Relaxed surfaces of La4C5 (Pbam)

Miller indices refer to the conventional cell with roughly a = 7.0 Å, b = 12.7 Å, c = 3.9 Å. A slab's termination, or an adsorbate's site, needn't be the most stable one. Unless it was free, the lattice is the bulk crystal's, which may come from another functional.

A (201) slab (30 C and 24 La atoms), relaxed in RPBE:
54
Lattice="10.7365 0 0 0 12.8049 0 0 0 22.589" pbc="T T F"
C 4.571 9.359 8.015
C 9.94 9.848 8.015
C 9.923 8.548 8.076
C 4.554 10.659 8.076
La 1.876 9.078 8.289
La 7.244 10.129 8.289
La 5.153 0.347 8.731
La 10.521 6.055 8.731
La 4.942 6.951 8.845
La 10.31 12.256 8.845
C 5.544 3 8.99
C 0.175 3.402 8.99
C 2.373 6.56 8.999
C 7.741 12.648 8.999
C 0.304 2.11 9.09
C 5.672 4.292 9.09
La 8.23 2.349 9.277
La 2.862 4.054 9.277
C 6.527 8.449 10.43
C 1.159 10.758 10.43
C 1.528 9.515 10.832
C 6.896 9.692 10.832
La 9.591 8.965 10.852
La 4.222 10.243 10.852
La 2.126 0.65 11.13
La 7.495 5.752 11.13
C 4.74 0 11.294
C 10.108 6.402 11.294
La 1.986 7.053 11.459
La 7.354 12.155 11.459
La 5.258 2.562 11.737
La 10.626 3.84 11.737
C 2.584 3.113 11.757
C 7.952 3.29 11.757
C 8.322 2.047 12.159
C 2.953 4.356 12.159
La 6.619 8.751 13.312
La 1.25 10.456 13.312
C 3.809 8.513 13.499
C 9.177 10.695 13.499
C 1.739 0.157 13.59
C 7.108 6.245 13.59
C 9.305 9.403 13.599
C 3.937 9.805 13.599
La 9.907 0.549 13.744
La 4.539 5.854 13.744
La 9.695 6.75 13.858
La 4.327 12.457 13.858
La 2.236 2.676 14.3
La 7.604 3.726 14.3
C 4.926 2.146 14.513
C 10.294 4.257 14.513
C 10.277 2.957 14.574
C 4.909 3.446 14.574

A (201) slab with N added as an adsorbate (30 C, 24 La and 1 N atoms), relaxed in RPBE with the first 30 atoms held:
55
Lattice="10.7365 0 0 0 12.8049 0 0 0 22.589" pbc="T T F"
C 9.923 8.548 6.826
C 4.571 9.359 6.765
C 9.94 9.848 6.765
C 4.554 10.659 6.826
La 1.876 9.078 7.039
La 7.244 10.129 7.039
La 5.153 0.347 7.481
La 10.521 6.055 7.481
La 4.942 6.951 7.595
La 10.31 12.256 7.595
C 5.544 3 7.74
C 0.175 3.402 7.74
C 2.373 6.56 7.749
C 7.741 12.648 7.749
C 0.304 2.11 7.84
C 5.672 4.292 7.84
La 8.23 2.349 8.027
La 2.862 4.054 8.027
C 6.527 8.449 9.18
C 1.159 10.758 9.18
La 9.591 8.965 9.602
C 1.528 9.515 9.582
C 6.896 9.692 9.582
La 4.222 10.243 9.602
La 2.126 0.65 9.88
La 7.495 5.752 9.88
C 4.74 0 10.044
C 10.108 6.402 10.044
La 1.986 7.053 10.209
La 7.354 12.155 10.209
La 5.237 2.549 10.519
C 2.55 3.174 10.52
C 7.923 3.262 10.521
La 10.6 3.793 10.521
C 8.319 2.04 10.965
C 2.969 4.359 11.001
La 6.627 8.771 12.071
La 1.258 10.412 12.106
C 1.778 0.218 12.196
C 3.772 8.58 12.206
C 7.105 6.265 12.336
C 9.31 9.444 12.288
C 9.223 10.748 12.301
C 3.967 9.858 12.39
La 4.545 5.894 12.507
La 9.88 0.568 12.612
La 9.706 6.775 12.593
La 4.33 12.483 12.694
La 7.592 3.737 13.07
La 2.226 2.703 13.167
C 4.925 2.199 13.3
C 10.269 2.996 13.34
C 10.291 4.298 13.282
C 4.874 3.499 13.383
N 1.785 0.079 13.505

A (201) slab with N added as an adsorbate (30 C, 24 La and 1 N atoms), relaxed in RPBE with the first 30 atoms held:
55
Lattice="10.7365 0 0 0 12.8049 0 0 0 22.589" pbc="T T F"
C 9.923 8.548 6.826
C 4.571 9.359 6.765
C 9.94 9.848 6.765
C 4.554 10.659 6.826
La 1.876 9.078 7.039
La 7.244 10.129 7.039
La 5.153 0.347 7.481
La 10.521 6.055 7.481
La 4.942 6.951 7.595
La 10.31 12.256 7.595
C 5.544 3 7.74
C 0.175 3.402 7.74
C 2.373 6.56 7.749
C 7.741 12.648 7.749
C 0.304 2.11 7.84
C 5.672 4.292 7.84
La 8.23 2.349 8.027
La 2.862 4.054 8.027
C 6.527 8.449 9.18
C 1.159 10.758 9.18
La 9.591 8.965 9.602
C 1.528 9.515 9.582
C 6.896 9.692 9.582
La 4.222 10.243 9.602
La 2.126 0.65 9.88
La 7.495 5.752 9.88
C 4.74 0 10.044
C 10.108 6.402 10.044
La 1.986 7.053 10.209
La 7.354 12.155 10.209
La 5.264 2.58 10.493
C 2.579 3.105 10.508
C 7.951 3.294 10.521
La 10.622 3.825 10.48
C 8.314 2.047 10.914
C 2.983 4.33 10.933
La 6.696 8.791 12.115
La 1.281 10.398 12.07
C 9.185 10.709 12.243
C 1.771 0.148 12.341
C 9.344 9.415 12.332
C 7.15 6.294 12.352
C 4.108 9.853 12.351
La 9.934 0.538 12.479
La 4.504 5.809 12.52
La 9.759 6.771 12.599
C 3.461 8.717 12.569
La 4.348 12.456 12.613
N 2.747 7.685 12.751
La 2.261 2.65 13.058
La 7.627 3.77 13.064
C 4.94 2.138 13.268
C 10.305 2.964 13.306
C 4.93 3.443 13.283
C 10.326 4.263 13.25
